Computed properties of CsTlTeSe4 (Cm)

CsTlTeSe4 was derived from KTlTeSe4 (Cm; itself a constructed crystal) by replacing K by Cs.

r2SCAN: meta-GGA DFT (our DFT code), gave the structure
HSE06: hybrid DFT (VASP), at the r2SCAN geometry
PBEsol: plane-wave DFT (our DFT code), relaxed for itself

Computing times, on virtual CPUs of a shared Intel Xeon server
Method | k-points | One run
r2SCAN (our DFT code) | 4×4×6 | 2.4 min on 2 CPUs
PBEsol (our DFT code) | 4×4×6 | 2.3 min on 1 CPU
MGGAC (VASP) | 4×4×6 | not given
r2SCAN+SOC (our DFT code) | 4×4×6 | 4.8 min on 2 CPUs
HSE06 (VASP) | 2×2×3 | not given
DD-r2SCANH (VASP) | 2×2×3 | not given
RPA@r2SCAN (VASP) | n/a | not given
One run is the wall time to compute the 7-atom cell from scratch, at fixed geometry with those k-points, plus any analysis of its bands, orbitals and charges, which differs between methods. One run of DD-r2SCANH (VASP) leaves out the run for its permittivity. The RPA's time for a cell covers about twenty starts of its program, on the primitive cell and several k-meshes, which count as one run.

Spin-orbit coupling is left out of the properties listed below, though the crystal holds Te and Tl.

{"space_group": "Cm (No. 8)", "abc_angstrom": [11.206, 9.037, 5.213], "angles": [90, 116.05, 90], "sites": [["Cs", "2a", 0.9962, 0, 0.9924], ["Se", "4b", 0.422, 0.221, 0.4152], ["Se", "4b", 0.2505, 0.2279, 0.9422], ["Te", "2a", 0.3325, 0, 0.6841], ["Tl", "2a", 0.627, 0, 0.3244]]}

Property | r2SCAN | HSE06 | PBEsol
Band gap (eV) | 1.09 | 1.52 | 0.63
Formation energy (eV/atom) | −0.491 | n/a | −0.394
Volume per atom (Å³) | 33.87 | n/a | 31.28
Bulk modulus (GPa) | n/a | n/a | 18
Harmonic-mean electron mass (m_e) | 0.407 | n/a | 0.256
Shear modulus (GPa) | n/a | n/a | 9

In r2SCAN the gap is indirect; the valence edge is mainly Se p.

At 0 K, r2SCAN finds no imaginary vibration at the zone centre, though the machine-learned potential MACE-MPA-0 finds a vibration that is very soft or unstable. The RPA's numerical error is about 5 meV per atom in a crystal with a clear gap and 15 in one without, or at times three times that, so it doesn't resolve smaller differences. In RPA@r2SCAN (VASP), at the r2SCAN geometry, this crystal's formation energy from the elements is −0.488 eV/atom.